Relaxed structures: P63/mmc Pr(0001) on P4/mbm YB4(100)

12 cells of Pr(0001) on 5 of YB4(100), with [11-20] along [010]; the film is strained by +3.6% and −4.8% in the plane and +0.5% along its normal. The learned potential PET-MAD placed the film on the substrate, for up to three pairs of terminations. DFT then relaxed up to 6 Å on each side of the interface, with the rest of the substrate held and the rest of the film rigid, and the same atoms of each slab alone.

The interface (B160Pr48Y40), relaxed in r2SCAN+rVV10:
248
Lattice="0 7.0959 0 -20.0667 0 0 0 0 38.4" pbc="T T F"
Y -16.058 1.333 7.214
Y -12.045 1.333 7.214
Y -8.032 1.333 7.214
Y -4.018 1.333 7.214
Y -0.005 1.333 7.214
B -18.064 3.116 7.193
B -14.051 3.116 7.193
B -10.037 3.116 7.193
B -6.024 3.116 7.193
B -2.01 3.116 7.193
B -18.062 4.752 8.023
B -14.048 4.752 8.023
B -10.035 4.752 8.023
B -6.022 4.752 8.023
B -2.008 4.752 8.023
B -18.059 6.424 7.988
B -14.046 6.424 7.988
B -10.033 6.424 7.988
B -6.019 6.424 7.988
B -2.006 6.424 7.988
B -19.253 3.529 8.371
B -16.872 3.53 8.372
B -15.24 3.529 8.371
B -12.858 3.53 8.372
B -11.227 3.529 8.371
B -8.845 3.53 8.372
B -7.213 3.529 8.371
B -4.832 3.53 8.372
B -3.2 3.529 8.371
B -0.819 3.53 8.372
B -18.064 2.279 8.764
B -14.05 2.279 8.764
B -10.037 2.279 8.764
B -6.023 2.279 8.764
B -2.01 2.279 8.764
B -18.065 0.596 9.05
B -14.051 0.596 9.05
B -10.038 0.596 9.05
B -6.025 0.596 9.05
B -2.011 0.596 9.05
B -18.062 3.784 9.661
B -14.049 3.784 9.661
B -10.036 3.784 9.661
B -6.022 3.784 9.661
B -2.009 3.784 9.661
Y -16.055 5.738 9.671
Y -12.041 5.738 9.671
Y -8.028 5.738 9.671
Y -4.015 5.738 9.671
Y -0.002 5.738 9.671
B -18.06 0.262 10.743
B -14.046 0.262 10.743
B -10.033 0.262 10.743
B -6.02 0.262 10.743
B -2.006 0.262 10.743
Y -16.055 2.272 10.668
Y -12.041 2.272 10.668
Y -8.028 2.272 10.668
Y -4.014 2.272 10.668
Y -0.001 2.272 10.668
B -18.06 4.177 11.336
B -14.047 4.177 11.336
B -10.033 4.177 11.336
B -6.02 4.177 11.336
B -2.007 4.177 11.336
B -18.061 5.851 11.706
B -14.047 5.851 11.706
B -10.034 5.851 11.706
B -6.021 5.851 11.706
B -2.007 5.851 11.706
B -19.256 0.001 11.967
B -16.864 0 11.968
B -15.242 0.001 11.967
B -12.85 0 11.968
B -11.229 0.001 11.967
B -8.837 0 11.968
B -7.216 0.001 11.967
B -4.824 0 11.968
B -3.202 0.001 11.967
B -0.81 0 11.968
B -18.06 1.249 12.241
B -14.047 1.249 12.241
B -10.033 1.249 12.241
B -6.02 1.249 12.241
B -2.007 1.249 12.241
B -18.06 2.929 12.586
B -14.047 2.929 12.586
B -10.033 2.929 12.586
B -6.02 2.929 12.586
B -2.007 2.929 12.586
B -18.06 6.823 13.216
B -14.047 6.823 13.216
B -10.033 6.823 13.216
B -6.02 6.823 13.216
B -2.007 6.823 13.216
Y -16.053 4.841 13.261
Y -12.04 4.841 13.261
Y -8.027 4.841 13.261
Y -4.013 4.841 13.261
Y 0 4.841 13.261
Y -16.053 1.293 14.222
Y -12.04 1.293 14.222
Y -8.027 1.293 14.222
Y -4.013 1.293 14.222
Y 0 1.293 14.222
B -18.06 3.275 14.267
B -14.047 3.275 14.267
B -10.033 3.275 14.267
B -6.02 3.275 14.267
B -2.007 3.275 14.267
B -18.06 6.477 14.897
B -14.047 6.477 14.897
B -10.033 6.477 14.897
B -6.02 6.477 14.897
B -2.007 6.477 14.897
B -18.059 4.794 15.247
B -14.048 4.793 15.244
B -10.034 4.793 15.241
B -6.021 4.793 15.244
B -2.006 4.793 15.243
B -19.25 3.546 15.519
B -16.869 3.546 15.52
B -15.239 3.545 15.518
B -12.855 3.543 15.518
B -11.226 3.544 15.517
B -8.842 3.545 15.514
B -7.212 3.546 15.516
B -4.829 3.546 15.516
B -3.199 3.545 15.515
B -0.814 3.545 15.516
B -18.057 2.3 15.785
B -14.047 2.298 15.781
B -10.033 2.299 15.778
B -6.021 2.301 15.781
B -2.006 2.3 15.779
B -18.057 0.617 16.131
B -14.045 0.617 16.136
B -10.036 0.618 16.13
B -6.018 0.619 16.125
B -2.006 0.62 16.129
B -18.06 3.819 16.766
B -14.046 3.816 16.758
B -10.033 3.817 16.753
B -6.021 3.816 16.76
B -2.006 3.818 16.756
Y -16.053 5.814 16.831
Y -12.04 5.812 16.82
Y -8.028 5.816 16.82
Y -4.015 5.815 16.814
Y 0.001 5.812 16.824
B -18.059 0.279 17.823
B -14.045 0.259 17.827
B -10.038 0.264 17.818
B -6.021 0.275 17.814
B -2.006 0.266 17.815
Y -16.048 2.227 17.803
Y -12.04 2.212 17.798
Y -8.033 2.225 17.794
Y -4.008 2.225 17.789
Y -0.006 2.23 17.797
B -14.053 4.148 18.443
B -10.024 4.149 18.435
B -6.023 4.165 18.445
B -1.998 4.154 18.438
B -18.062 4.17 18.457
B -14.053 5.831 18.779
B -10.022 5.833 18.77
B -2.003 5.836 18.769
B -18.06 5.865 18.785
B -6.025 5.862 18.768
B -19.254 0.013 19.091
B -16.867 0.014 19.1
B -7.216 0.016 19.078
B -4.83 0.008 19.084
B -15.237 7.084 19.093
B -12.85 7.064 19.09
B -11.226 7.065 19.085
B -8.844 7.085 19.074
B -3.2 7.079 19.073
B -0.816 7.082 19.079
B -14.032 1.235 19.384
B -10.045 1.237 19.373
B -2.01 1.242 19.362
B -18.061 1.27 19.377
B -6.024 1.264 19.376
B -18.066 2.932 19.711
B -14.054 2.908 19.667
B -10.022 2.91 19.66
B -6.026 2.922 19.698
B -2.005 2.916 19.667
Y -20.046 4.828 20.217
Y -16.079 4.826 20.213
Y -12.024 4.778 20.165
Y -7.984 4.828 20.174
Y -4.049 4.814 20.164
B -2.014 6.726 20.347
B -6.032 6.79 20.345
B -14.036 6.73 20.366
B -10.033 6.731 20.354
B -18.067 6.807 20.358
Pr -12.035 1.305 21.437
Pr -15.956 1.405 21.382
Pr -8.125 1.411 21.37
Pr -3.93 1.354 21.389
Pr -0.08 1.4 21.378
Pr -2.286 5.083 22.785
Pr -13.973 5.246 22.884
Pr -9.864 5.176 22.856
Pr -17.976 3.334 23.032
Pr -6.04 3.339 23.022
Pr -18.06 6.414 23.104
Pr -5.995 6.423 23.147
Pr -11.403 2.307 25.213
Pr -1.132 0.304 25.355
Pr -14.797 0.441 25.413
Pr -8.127 0.594 25.472
Pr -1.003 3.808 25.517
Pr -4.407 2.03 25.601
Pr -14.765 3.766 25.671
Pr -17.983 1.885 25.846
Pr -8.074 4.13 25.786
Pr -11.479 5.877 25.821
Pr -4.333 5.601 25.85
Pr -17.872 5.465 25.99
Pr -16.735 0.184 28.679
Pr -10.047 0.184 28.679
Pr -3.358 0.184 28.679
Pr -13.391 1.958 28.679
Pr -6.702 1.958 28.679
Pr -0.013 1.958 28.679
Pr -16.735 3.732 28.679
Pr -10.047 3.732 28.679
Pr -3.358 3.732 28.679
Pr -13.391 5.506 28.679
Pr -6.702 5.506 28.679
Pr -0.013 5.506 28.679
Pr -19.102 0.224 31.449
Pr -12.413 0.224 31.449
Pr -5.724 0.224 31.449
Pr -15.757 1.998 31.449
Pr -9.068 1.998 31.449
Pr -2.379 1.998 31.449
Pr -19.102 3.772 31.449
Pr -12.413 3.772 31.449
Pr -5.724 3.772 31.449
Pr -15.757 5.546 31.449
Pr -9.068 5.546 31.449
Pr -2.379 5.546 31.449

The strained slab of P63/mmc Pr(0001) alone (Pr48), relaxed in r2SCAN+rVV10:
48
Lattice="0 7.0959 0 -20.0667 0 0 0 0 22.4" pbc="T T F"
Pr -19.428 0.423 6.908
Pr -12.718 0.426 6.942
Pr -6.059 0.426 6.925
Pr -16.041 2.2 6.883
Pr -9.348 2.2 6.888
Pr -2.665 2.191 6.89
Pr -19.405 3.971 6.936
Pr -12.744 3.976 6.907
Pr -6.046 3.973 6.925
Pr -16.039 5.743 6.884
Pr -9.346 5.743 6.888
Pr -2.665 5.751 6.89
Pr -17.18 0.418 9.742
Pr -10.496 3.966 9.742
Pr -10.482 0.418 9.756
Pr -3.791 0.418 9.755
Pr -13.851 2.195 9.784
Pr -7.161 2.193 9.786
Pr -0.462 2.191 9.786
Pr -17.168 3.967 9.758
Pr -3.792 3.966 9.752
Pr -13.85 5.742 9.785
Pr -7.16 5.74 9.785
Pr -0.463 5.742 9.784
Pr -19.263 0.369 12.891
Pr -12.574 0.369 12.891
Pr -5.885 0.369 12.891
Pr -15.918 2.143 12.891
Pr -9.229 2.143 12.891
Pr -2.54 2.143 12.891
Pr -19.263 3.917 12.891
Pr -12.574 3.917 12.891
Pr -5.885 3.917 12.891
Pr -15.918 5.691 12.891
Pr -9.229 5.691 12.891
Pr -2.54 5.691 12.891
Pr -14.94 0.409 15.66
Pr -8.251 0.409 15.66
Pr -1.562 0.409 15.66
Pr -18.284 2.183 15.66
Pr -11.595 2.183 15.66
Pr -4.907 2.183 15.66
Pr -14.94 3.957 15.66
Pr -8.251 3.957 15.66
Pr -1.562 3.957 15.66
Pr -18.284 5.731 15.66
Pr -11.595 5.731 15.66
Pr -4.907 5.731 15.66
